Relaxed structures from a DFT study of these cases:
- the reaction Y* + 3 HCl(g) + 2 CO(g) → Y vacancy holding 3 H + YCl3(CO)2(g) at a top Y atom (originally bonded to 5 O) on bare bixbyite Y2O3(111)
- the etch reaction 1/2 Y2O3(s) + 3 HCl(g) + 2 CO(g) → YCl3(CO)2(g) + 1.5 H2O(g) of bulk Y2O3 (Ia-3)

They can include metastable forms and reference structures, such as a clean host or a free molecule. Learned potentials proposed many of the starting structures, and made any amorphous part.

A molecule (2 C, 3 Cl, 2 O and 1 Y atoms), relaxed in r2SCAN+rVV10:
8
pbc="F F F"
Y 0 0.007 0.007
Cl 0.998 -1.477 -1.687
Cl -2.437 0.006 0.359
Cl 1.436 1.483 1.357
C -0.268 1.904 -1.824
O -0.384 2.702 -2.601
C 0.269 -1.906 1.813
O 0.386 -2.719 2.574
